Relaxed structures from a DFT study of F on O's site in amorphous Ga-Zn oxide (Ga:Zn = 1:5)

They can include metastable forms and reference structures, such as a clean host or a free molecule. Learned potentials proposed many of the starting structures, and made any amorphous part.

A periodic cell (FGa12O77Zn60, charge +1), relaxed in r2SCAN:
150
Lattice="12.4148 0 0 0 12.4148 0 0 0 12.4148" pbc="T T T"
Zn 11.019 8.267 0.264
Ga 0.248 11.479 0.309
Zn 9.052 6.023 0.761
Zn 10.67 1.441 0.913
O 1.62 4.764 0.972
O 9.247 7.932 1.032
O 4.594 5.251 1.224
Zn 7.546 9.437 1.245
Zn 5.418 0.23 1.252
O 10.924 5.112 1.314
O 0.132 7.902 1.297
O 3.535 0.507 1.388
O 5.94 8.215 1.399
O 9.76 12.19 1.551
Zn 6.768 3.317 1.678
O 7.577 5.155 1.681
Zn 0.476 6.139 1.755
O 6.331 11.021 1.84
O 6.796 1.421 1.96
Zn 6.007 6.375 2.025
O 0.687 11.206 2.062
Ga 3.033 5.001 2.166
Zn 0.454 9.29 2.526
Zn 7.86 12.131 2.526
O 11.365 2.146 2.641
Zn 2.726 11.701 2.603
Ga 11.183 4.019 2.83
Zn 5.285 9.685 2.841
Zn 9.374 8.244 2.945
O 2.404 6.531 2.963
Zn 0.233 0.678 3.118
O 8.527 10.125 3.097
Zn 10.294 11.085 3.23
O 3.49 10.135 3.303
O 3.622 3.698 3.36
Zn 8.242 4.885 3.547
O 10.97 9.256 3.486
O 0.209 4.883 3.552
O 1.992 0.703 3.757
O 6.715 3.651 3.793
O 5.279 6.082 3.916
O 8.471 6.808 3.948
Zn 6.659 1.674 3.999
O 9.809 3.874 4.043
O 8.341 0.71 4.237
Zn 10.103 1.566 4.24
Ga 3.116 2.06 4.188
O 0.977 8.663 4.332
O 11.345 12.273 4.338
Zn 0.876 6.653 4.373
Ga 5.105 4.242 4.451
Zn 3.559 6.831 4.496
O 6.177 9.007 4.508
O 4.83 1.568 4.618
Zn 6.681 7.152 4.801
Zn 2.568 9.647 4.877
Zn 7.878 9.909 4.925
Ga 11.702 8.854 5.127
Zn 0.898 4.144 5.225
O 11.512 7.052 5.433
O 2.196 2.816 5.609
Zn 9.527 6.961 5.574
O 2.141 5.783 5.693
Zn 0.106 11.702 5.827
O 3.563 8.216 5.871
Zn 10.359 3.905 5.974
Zn 5.09 9.36 6.073
O 10.063 2.032 6.225
O 4.779 4.214 6.234
O 8.94 8.697 6.229
Zn 8.437 0.68 6.328
O 1.739 10.586 6.404
O 7.936 11.13 6.427
Zn 5.011 1.062 6.462
O 11.542 10.024 6.527
O 5.02 11.318 6.518
O 6.848 6.555 6.634
O 12.13 4.215 6.749
O 9.676 5.496 6.82
Zn 2.964 4.328 6.92
O 6.809 1.464 7.018
O 0.278 0.66 7.125
Zn 2.533 7.111 7.144
Zn 1.784 1.791 7.238
Zn 11.794 6.129 7.164
Zn 9.696 10.321 7.242
Zn 3.193 11.375 7.323
Zn 5.404 5.571 7.49
O 3.437 0.868 7.586
Ga 11.064 1.259 7.616
Zn 8.07 5.262 7.599
Zn 7.657 8.092 7.591
Ga 6.516 11.142 7.603
Zn 0.697 9.49 7.675
O 6.098 9.248 7.818
O 9.817 12.346 7.79
O 0.784 7.503 7.879
O 3.728 6.064 8.246
O 1.946 3.458 8.38
Zn 6.701 2.629 8.508
O 6.75 4.636 8.735
Zn 0.038 3.939 8.793
O 11.597 5.747 9.134
O 11.425 2.176 9.231
O 9.564 9.941 9.244
O 3.654 10.881 9.232
O 8.286 7.297 9.299
O 6.924 11.688 9.292
Zn 4.962 9.36 9.389
Zn 8.832 11.872 9.381
Zn 4.067 0.382 9.457
O 5.038 2.104 9.524
Zn 3.31 2.942 9.626
O 0.635 9.408 9.637
Ga 0.307 7.246 9.742
Zn 9.958 6.425 9.958
O 7.941 2.278 10.086
Zn 3.557 6.604 10.061
Zn 7.119 6 10.195
Zn 11.21 9.728 10.185
Zn 8.189 9.048 10.305
Zn 2.386 9.815 10.328
Zn 9.847 1.871 10.363
O 2.389 1.29 10.495
Zn 0.482 1.72 10.703
O 1.656 6.432 10.694
O 3.727 8.457 10.684
O 11.181 7.773 10.773
O 6.318 9.19 10.785
O 9.826 0.039 10.899
Zn 6.258 1.698 11.012
O 0.329 3.733 11.015
O 3.42 4.266 11.072
O 5.446 6.258 11.086
Zn 6.477 11.093 11.187
O 8.813 5.464 11.274
Zn 8.189 3.654 11.471
O 5.34 0.136 11.638
Ga 1.725 4.81 11.56
F 1.854 11.045 11.856
Ga 4.978 4.684 11.951
Zn 5.232 8.094 11.999
O 8.234 10.309 12.025
Zn 3.097 0.686 12.071
O 6.295 3.405 12.13
Zn 11.269 4.101 12.139
O 9.886 2.783 12.16
O 11.294 10.332 12.162
O 12.317 0.804 12.347
Ga 9.686 11.353 12.312

A periodic cell (FGa12O77Zn60, charge +1), relaxed in HSE06:
150
Lattice="12.4148 0 0 0 12.4148 0 0 0 12.4148" pbc="T T T"
Zn 11.037 8.261 0.261
Ga 0.244 11.476 0.31
Zn 9.053 6.018 0.751
Zn 10.664 1.434 0.916
O 1.636 4.763 0.968
O 9.268 7.919 1.028
O 4.6 5.245 1.227
Zn 5.429 0.241 1.28
O 10.934 5.098 1.31
O 0.148 7.894 1.291
Zn 7.532 9.459 1.26
O 3.547 0.515 1.398
O 5.935 8.225 1.399
O 9.758 12.18 1.546
Zn 6.751 3.331 1.682
O 7.58 5.161 1.683
Zn 0.483 6.129 1.754
O 6.336 11.033 1.872
O 6.807 1.437 1.97
Zn 6.006 6.384 2.021
O 0.682 11.202 2.055
Ga 3.039 5.001 2.164
Zn 0.469 9.28 2.52
Zn 7.869 12.145 2.535
O 11.362 2.149 2.638
Zn 2.722 11.715 2.602
Ga 11.184 4.017 2.828
Zn 9.379 8.241 2.934
Zn 5.275 9.695 2.854
O 2.404 6.521 2.964
Zn 0.232 0.681 3.116
O 8.535 10.116 3.102
Zn 10.306 11.074 3.22
O 3.478 10.144 3.305
O 3.631 3.704 3.358
O 0.202 4.888 3.549
Zn 8.25 4.888 3.542
O 10.978 9.25 3.48
O 1.99 0.727 3.743
O 6.711 3.667 3.795
O 5.279 6.093 3.915
Zn 6.663 1.694 4.001
O 9.817 3.88 4.039
O 8.475 6.81 3.953
O 8.34 0.713 4.245
Ga 3.125 2.065 4.181
Zn 10.107 1.556 4.25
O 0.973 8.656 4.33
O 11.348 12.271 4.332
Ga 5.105 4.26 4.445
Zn 0.874 6.651 4.38
Zn 3.556 6.833 4.494
O 6.177 9.01 4.516
O 4.828 1.554 4.606
Zn 6.688 7.157 4.8
Zn 2.557 9.642 4.878
Zn 7.878 9.907 4.93
Ga 11.702 8.852 5.117
Zn 0.899 4.146 5.219
O 11.509 7.059 5.439
O 2.199 2.822 5.594
Zn 9.529 6.96 5.58
O 2.138 5.784 5.692
Zn 0.095 11.702 5.839
O 3.558 8.221 5.868
Zn 10.359 3.904 5.971
Zn 5.097 9.345 6.085
O 10.066 2.033 6.23
O 4.776 4.224 6.221
O 8.934 8.692 6.235
Zn 8.433 0.679 6.336
Zn 5.017 1.038 6.443
O 1.732 10.583 6.405
O 7.937 11.125 6.438
O 11.537 10.017 6.514
O 5.024 11.306 6.531
O 6.837 6.56 6.635
O 12.131 4.216 6.742
O 9.669 5.488 6.819
Zn 2.962 4.324 6.907
O 6.805 1.471 7.009
O 0.269 0.67 7.122
Zn 2.534 7.105 7.14
Zn 1.783 1.794 7.22
Zn 11.796 6.125 7.164
Zn 9.696 10.314 7.245
Zn 3.193 11.366 7.318
Zn 5.399 5.559 7.494
O 3.429 0.861 7.558
Ga 11.061 1.262 7.62
Zn 8.052 5.266 7.575
Zn 7.652 8.088 7.596
Ga 6.52 11.127 7.607
Zn 0.685 9.485 7.67
O 6.096 9.245 7.829
O 9.82 12.349 7.791
O 0.786 7.5 7.883
O 3.729 6.073 8.248
O 1.951 3.453 8.373
Zn 6.697 2.62 8.512
O 6.752 4.634 8.729
Zn 0.037 3.932 8.786
O 11.596 5.744 9.134
O 11.422 2.175 9.232
O 9.563 9.934 9.249
O 3.642 10.883 9.232
O 8.28 7.302 9.308
O 6.926 11.681 9.289
Zn 4.031 0.396 9.421
Zn 4.955 9.376 9.402
Zn 8.839 11.858 9.377
O 5.027 2.101 9.518
Zn 3.302 2.95 9.64
O 0.632 9.41 9.627
Ga 0.306 7.236 9.736
Zn 9.957 6.433 9.959
O 7.938 2.276 10.087
Zn 3.551 6.602 10.065
Zn 7.122 5.99 10.19
Zn 11.213 9.721 10.189
Zn 8.177 9.051 10.315
Zn 2.378 9.813 10.333
Zn 9.846 1.861 10.368
O 2.404 1.289 10.507
Zn 0.498 1.718 10.72
O 1.648 6.427 10.694
O 3.718 8.454 10.681
O 11.19 7.769 10.767
O 6.305 9.212 10.796
O 9.804 0.035 10.907
Zn 6.242 1.714 11.008
O 0.343 3.728 11.022
O 3.425 4.282 11.073
O 5.453 6.262 11.093
Zn 6.48 11.112 11.185
O 8.814 5.453 11.267
Zn 8.193 3.644 11.472
Ga 1.728 4.812 11.561
O 5.346 0.15 11.663
F 1.847 11.038 11.864
Ga 4.98 4.695 11.953
Zn 5.226 8.102 11.995
O 8.23 10.31 12.034
Zn 3.166 0.668 12.061
O 6.292 3.416 12.13
Zn 11.272 4.086 12.137
O 9.887 2.777 12.159
O 11.291 10.335 12.16
O 12.305 0.793 12.344
Ga 9.684 11.345 12.311

A periodic cell (FGa12O77Zn60, charge -1), relaxed in r2SCAN:
150
Lattice="12.4148 0 0 0 12.4148 0 0 0 12.4148" pbc="T T T"
Zn 2.011 1.275 0.244
Zn 11.821 3.502 0.174
Zn 11.021 8.177 0.237
Zn 9.189 5.869 0.761
O 1.671 4.706 0.873
O 0.272 1.796 1.003
O 9.271 7.798 1.023
Zn 5.227 0.226 1.138
Zn 10.544 1.458 1.158
O 4.651 5.128 1.23
Zn 7.53 9.429 1.229
O 3.365 0.565 1.336
O 11.002 4.955 1.319
O 0.112 7.773 1.311
O 5.947 8.19 1.422
O 9.747 12.152 1.53
Zn 6.734 3.271 1.686
O 7.609 5.099 1.673
Zn 0.428 5.994 1.698
O 0.792 11.032 1.783
O 6.255 11.018 1.751
O 6.657 1.366 1.98
Zn 6.04 6.337 1.993
Ga 3.046 4.936 2.126
Zn 0.497 9.227 2.455
Zn 2.596 11.684 2.53
Zn 7.772 12.099 2.494
Zn 0.221 0.968 2.828
Zn 5.262 9.722 2.84
O 10.934 2.276 2.936
O 2.433 6.473 2.916
Zn 9.354 8.231 2.897
Ga 11.046 4.128 3.003
O 8.509 10.131 3.056
Zn 10.366 11.04 3.109
O 3.484 10.198 3.316
O 3.598 3.629 3.352
O 10.973 9.22 3.424
O 0.255 4.818 3.537
Zn 8.096 4.957 3.579
O 1.863 0.677 3.781
O 6.668 3.603 3.793
O 5.276 6.055 3.898
O 8.335 6.917 3.929
Zn 6.562 1.609 4.02
O 11.479 12.252 4.144
Ga 3.078 1.977 4.196
O 8.247 0.625 4.261
O 9.788 4.466 4.255
Zn 0.882 6.621 4.314
O 1.005 8.651 4.297
Zn 10.086 1.295 4.377
Ga 5.062 4.218 4.446
Zn 3.549 6.822 4.457
O 6.129 9.078 4.536
O 4.766 1.489 4.718
Zn 6.591 7.213 4.825
Zn 2.573 9.681 4.887
Zn 7.89 9.893 4.903
Ga 11.714 8.838 5.069
Zn 0.902 4.113 5.23
O 11.501 7.035 5.351
Zn 9.511 6.882 5.481
O 2.21 2.793 5.622
Zn 0.258 11.74 5.644
O 2.153 5.759 5.66
O 3.57 8.206 5.83
Zn 10.304 3.919 6.053
Zn 5.042 9.41 6.116
O 10 2.036 6.22
O 4.769 4.209 6.232
O 8.959 8.67 6.196
Zn 8.337 0.633 6.366
O 11.59 10.059 6.426
O 1.819 10.632 6.439
O 7.892 11.08 6.446
Zn 4.934 1.062 6.615
O 6.838 6.565 6.631
O 12.122 4.19 6.741
O 4.961 11.324 6.675
Zn 2.961 4.326 6.933
O 9.706 5.571 6.906
O 0.268 0.668 7.007
O 6.77 1.502 7.034
Zn 11.786 6.134 7.112
Zn 2.54 7.104 7.105
Zn 1.795 1.766 7.236
Zn 9.737 10.278 7.189
Ga 11.057 1.22 7.543
Zn 5.418 5.553 7.492
Zn 7.661 8.111 7.571
Zn 0.717 9.505 7.633
Zn 3.161 11.414 7.597
Zn 8.096 5.36 7.685
Ga 6.507 11.09 7.668
O 9.822 12.303 7.724
O 3.403 0.904 7.802
O 0.775 7.486 7.766
O 6.058 9.212 7.869
O 3.737 6.075 8.222
O 1.966 3.436 8.396
Zn 6.728 2.636 8.557
O 6.753 4.643 8.746
Zn 0.064 3.974 8.79
O 11.64 5.742 9.086
O 11.457 2.12 9.152
O 9.602 9.89 9.197
O 8.315 7.251 9.26
O 7.019 11.64 9.312
Zn 8.921 11.822 9.367
Zn 4.924 9.385 9.477
O 3.596 10.877 9.464
O 5.113 2.071 9.603
Zn 3.38 2.866 9.607
O 0.66 9.306 9.567
Ga 0.337 7.266 9.67
Zn 4.065 0.318 10.038
Zn 10.009 6.337 9.973
O 8.065 2.285 10.081
Zn 3.595 6.588 10.057
Zn 7.156 5.989 10.236
Zn 11.243 9.654 10.159
Zn 0.624 1.659 10.279
Zn 8.24 8.991 10.291
Zn 9.968 1.827 10.425
O 1.669 6.41 10.615
O 11.194 7.706 10.743
O 3.735 8.418 10.748
Zn 2.335 9.847 10.724
O 2.465 1.41 10.751
O 6.37 9.158 10.802
O 0.429 3.625 10.938
O 9.855 12.405 10.906
Zn 6.4 1.683 11.028
O 3.502 4.335 10.967
O 5.499 6.252 11.127
Zn 6.638 11.051 11.227
O 8.809 5.45 11.261
Ga 1.768 4.778 11.437
F 0.223 12.411 11.396
Zn 8.35 3.613 11.515
O 5.501 0.093 11.594
Ga 5.041 4.639 11.922
Zn 5.248 8.081 12.016
O 8.348 10.242 12.043
O 6.391 3.392 12.121
O 11.331 10.155 12.14
O 10.011 2.705 12.206
Ga 0.791 10.75 12.341
Ga 9.849 11.276 12.303

A periodic cell (FGa12O77Zn60, charge -1), relaxed in HSE06:
150
Lattice="12.4148 0 0 0 12.4148 0 0 0 12.4148" pbc="T T T"
Zn 11.818 3.491 0.161
Zn 11.042 8.171 0.24
Zn 2.018 1.277 0.251
Zn 9.188 5.864 0.752
O 1.688 4.708 0.868
O 0.266 1.785 0.99
O 9.302 7.777 1.024
Zn 5.24 0.231 1.143
Zn 10.554 1.449 1.155
O 4.652 5.136 1.226
O 3.374 0.545 1.314
O 11.01 4.938 1.315
O 0.134 7.763 1.308
Zn 7.504 9.464 1.251
O 5.94 8.201 1.419
O 9.748 12.146 1.529
Zn 6.718 3.287 1.69
O 7.61 5.107 1.675
Zn 0.426 5.978 1.689
O 0.796 11.018 1.777
O 6.255 11.032 1.791
O 6.663 1.381 1.982
Zn 6.039 6.347 1.987
Ga 3.053 4.949 2.123
Zn 0.518 9.211 2.454
Zn 2.594 11.688 2.524
Zn 7.782 12.116 2.502
Zn 0.223 0.982 2.84
O 10.954 2.27 2.934
O 2.437 6.473 2.919
Zn 9.359 8.229 2.886
Zn 5.247 9.733 2.86
Ga 11.053 4.119 2.994
O 8.516 10.122 3.059
Zn 10.379 11.034 3.102
O 3.61 3.643 3.343
O 3.471 10.207 3.332
O 10.981 9.216 3.421
O 0.246 4.832 3.534
Zn 8.107 4.961 3.573
O 1.882 0.712 3.746
O 6.666 3.619 3.792
O 5.28 6.067 3.898
O 8.35 6.914 3.941
Zn 6.567 1.629 4.015
Ga 3.091 1.996 4.188
O 9.787 4.429 4.237
O 11.477 12.248 4.151
O 8.25 0.635 4.263
Zn 0.884 6.626 4.316
O 1.003 8.651 4.303
Zn 10.092 1.299 4.378
Ga 5.065 4.236 4.437
Zn 3.551 6.829 4.458
O 6.13 9.079 4.546
O 4.768 1.49 4.705
Zn 6.604 7.216 4.823
Zn 2.562 9.685 4.903
Zn 7.889 9.895 4.906
Ga 11.714 8.835 5.06
Zn 0.901 4.125 5.225
O 11.498 7.042 5.355
Zn 9.514 6.894 5.5
O 2.209 2.806 5.602
O 2.151 5.763 5.657
Zn 0.223 11.729 5.68
O 3.568 8.214 5.831
Zn 10.306 3.92 6.044
Zn 5.049 9.403 6.127
O 10.001 2.035 6.225
O 4.765 4.218 6.216
O 8.949 8.673 6.205
Zn 8.336 0.638 6.369
O 11.584 10.044 6.423
O 7.895 11.083 6.45
O 1.812 10.634 6.459
Zn 4.936 1.053 6.599
O 6.827 6.573 6.633
O 12.12 4.191 6.733
O 4.964 11.319 6.681
Zn 2.959 4.326 6.921
O 9.699 5.56 6.901
O 0.257 0.683 7.009
O 6.768 1.501 7.035
Zn 11.786 6.13 7.112
Zn 2.544 7.099 7.101
Zn 1.795 1.775 7.211
Zn 9.735 10.273 7.195
Ga 11.05 1.228 7.549
Zn 5.415 5.539 7.491
Zn 7.652 8.111 7.579
Zn 0.711 9.492 7.633
Zn 3.166 11.43 7.604
Zn 8.08 5.372 7.666
Ga 6.51 11.089 7.663
O 9.828 12.304 7.726
O 3.397 0.916 7.776
O 0.78 7.48 7.769
O 6.058 9.219 7.875
O 3.739 6.079 8.22
O 1.965 3.435 8.388
Zn 6.72 2.622 8.566
O 6.754 4.636 8.736
Zn 0.062 3.972 8.786
O 11.64 5.741 9.085
O 11.447 2.122 9.154
O 9.603 9.881 9.204
O 8.311 7.247 9.263
O 7.026 11.632 9.304
Zn 8.93 11.806 9.362
Zn 4.924 9.398 9.486
O 3.599 10.886 9.47
O 5.104 2.061 9.609
Zn 3.367 2.853 9.612
O 0.653 9.292 9.565
Ga 0.338 7.259 9.668
Zn 10.01 6.338 9.977
Zn 4.067 0.312 10.075
O 8.059 2.286 10.085
Zn 3.59 6.583 10.055
Zn 7.158 5.97 10.229
Zn 11.246 9.644 10.17
Zn 0.615 1.654 10.289
Zn 8.236 8.983 10.301
Zn 9.957 1.816 10.431
O 1.665 6.401 10.612
O 11.202 7.697 10.743
O 3.735 8.412 10.739
Zn 2.334 9.837 10.718
O 2.46 1.407 10.755
O 6.367 9.167 10.805
O 0.438 3.625 10.937
O 9.821 12.402 10.921
Zn 6.388 1.7 11.035
O 3.503 4.333 10.97
O 5.503 6.247 11.127
Zn 6.654 11.059 11.211
O 8.81 5.438 11.255
Ga 1.772 4.775 11.436
F 0.205 12.401 11.366
Zn 8.351 3.604 11.517
O 5.52 0.094 11.603
Ga 5.037 4.645 11.921
Zn 5.248 8.08 12.008
O 6.386 3.403 12.125
O 8.339 10.237 12.057
O 11.318 10.154 12.143
O 10.009 2.696 12.208
Ga 0.779 10.745 12.342
Ga 9.837 11.267 12.307
